Relaxed structures: Fm-3m NaBr(100) on Pbca PdSe2(001)

2 cells of NaBr(100) on 1 of PdSe2(001), with [010] along [100]; the film is strained by +0.2% and −1.9% in the plane and +0.6% along its normal. The learned potential PET-MAD placed the film on the substrate, for up to three pairs of terminations. DFT then relaxed up to 6 Å on each side of the interface, with the rest of the substrate held and the rest of the film rigid, and the same atoms of each slab alone.

The interface (14 Br, 14 Na, 12 Pd and 24 Se atoms), relaxed in r2SCAN+rVV10:
64
Lattice="5.7768 0 0 0 5.9009 0 0 0 56" pbc="T T F"
Se 3.528 2.279 7.305
Se 5.144 5.23 7.305
Pd 2.916 0.036 8.09
Pd 5.754 2.988 8.094
Se 0.643 0.716 8.749
Se 2.252 3.667 8.75
Se 3.531 0.692 11.116
Se 5.135 3.641 11.117
Pd 0 0 11.821
Pd 2.888 2.95 11.821
Se 0.646 2.25 12.543
Se 2.242 5.2 12.543
Se 3.534 2.25 14.971
Se 5.131 5.2 14.971
Pd 2.888 0 15.693
Pd 0 2.95 15.693
Se 0.646 0.701 16.415
Se 2.242 3.651 16.415
Se 3.534 0.701 18.844
Se 5.131 3.651 18.844
Pd 0 0 19.566
Pd 2.888 2.95 19.566
Se 0.646 2.25 20.288
Se 2.242 5.2 20.288
Se 3.534 2.25 22.716
Se 5.131 5.2 22.716
Pd 2.888 0 23.438
Pd 0 2.95 23.438
Se 0.647 0.7 24.15
Se 2.241 3.651 24.15
Se 3.548 0.727 26.531
Se 5.125 3.676 26.532
Pd 0.012 0.027 27.215
Pd 2.884 2.978 27.215
Se 2.244 5.218 27.95
Se 0.652 2.266 27.95
Br 2.911 2.306 30.845
Br 5.771 5.255 30.846
Na 0.002 2.315 30.969
Na 2.904 5.27 30.967
Na 2.897 2.307 33.828
Na 0.006 5.256 33.828
Br 0.009 2.305 33.863
Br 2.894 5.256 33.862
Na 0.005 2.304 36.806
Br 2.894 2.304 36.806
Br 0.005 5.255 36.806
Na 2.894 5.255 36.806
Br 0.005 2.304 39.768
Na 2.894 2.304 39.768
Na 0.005 5.255 39.768
Br 2.894 5.255 39.768
Na 0.005 2.304 42.73
Br 2.894 2.304 42.73
Br 0.005 5.255 42.73
Na 2.894 5.255 42.73
Br 0.01 2.303 45.674
Na 2.904 2.309 45.711
Na 0.016 5.259 45.711
Br 2.898 5.253 45.674
Na 0.01 2.304 48.581
Na 2.899 5.254 48.581
Br 2.898 2.301 48.717
Br 0.01 5.252 48.717

The strained slab of Fm-3m NaBr(100) alone (14 Br and 14 Na atoms), relaxed in r2SCAN+rVV10:
28
Lattice="5.7768 0 0 0 5.9009 0 0 0 32" pbc="T T F"
Br 2.898 2.31 7.053
Br 0.011 5.259 7.058
Na 0.008 2.315 7.191
Na 2.901 5.259 7.194
Na 2.895 2.304 10.049
Br 0.006 2.302 10.093
Na 0.006 5.251 10.052
Br 2.895 5.255 10.093
Na 0.002 2.303 13.036
Br 2.89 2.303 13.036
Br 0.002 5.254 13.036
Na 2.89 5.254 13.036
Br 0.002 2.303 15.998
Na 2.89 2.303 15.998
Na 0.002 5.254 15.998
Br 2.89 5.254 15.998
Na 0.002 2.303 18.96
Br 2.89 2.303 18.96
Br 0.002 5.254 18.96
Na 2.89 5.254 18.96
Br 0.006 2.302 21.903
Na 2.901 2.308 21.94
Na 0.012 5.258 21.94
Br 2.895 5.253 21.903
Na 0.007 2.303 24.81
Na 2.895 5.254 24.81
Br 2.895 2.301 24.947
Br 0.007 5.251 24.947
